Crystal record: SrCaSiGeN2 (Pm)

This crystal was derived from CaGeN (P4/nmm; itself a constructed crystal) by making a 2 + 2 superlattice of Ca and Sr (100) planes (on the ordered crystal's own axes), then replacing 50% of the Ge by Si in an ordered pattern.

Structure relaxed by PBEsol in our DFT code. Relaxed separately: the machine-learned potential PET-OMat-S and N12 (VASP).

Computing times, on virtual CPUs of a shared AMD EPYC server
Method | k-points | One run
PBEsol (our DFT code) | 8×4×4 | 67 s on 1 CPU
N12 (VASP) | 8×4×4 | not given
HSE06 (our DFT code) | 8×4×4 | 1.8 min on 4 CPUs
HSEsol (our DFT code) | 8×4×4 | 1.8 min on 4 CPUs
PET-OMat-S | n/a | under 1 s on 1 CPU
One run is the wall time to compute the 12-atom cell from scratch, at fixed geometry with those k-points, plus any analysis of its bands, orbitals and charges, which differs between methods.

N12 is a nonseparable gradient functional of the Minnesota family, fitted to molecules and solids. The density of states is a broadened average over interpolated bands, and can be 20% or more from the value at the Fermi level itself.

The crystal is monoclinic (Pm). Its primitive cell in extended XYZ format, in Å:
12
Lattice="3.6656 0 0 0 7.2131 0.0262 0 0.0268 7.3824" pbc="T T T"
N 0 1.364 1.736
N 0 1.385 5.626
N 1.833 5.974 7.32
N 1.833 5.948 3.828
Sr 0 6.005 1.863
Sr 1.833 1.187 3.702
Ca 0 6.084 5.589
Ca 1.833 1.142 7.355
Si 0 3.065 1.769
Si 0 3.1 5.596
Ge 1.833 4.115 7.345
Ge 1.833 4.111 3.797

Property | Method and value
Formation energy (eV/atom) | PBEsol gives −0.763, PET-OMat-S gives −0.703, N12 gives −0.563
Volume per atom (Å³) | PBEsol gives 16.27, PET-OMat-S gives 16.96, N12 gives 15.94
Bulk modulus (GPa) | PET-OMat-S gives 73
Density of states within 0.4 eV of E_F (states/eV per atom) | PBEsol gives 0.19, N12 gives 0.19

It has no band gap in PBEsol, and the states at the Fermi level are mainly Ge p, Si p and N p. It has none in HSE06 or HSEsol either. r2SCAN in the program VASP has no result, as its relaxation didn't settle in 14 steps.

At 0 K, PET-OMat-S finds no imaginary vibration in a supercell of 24 atoms.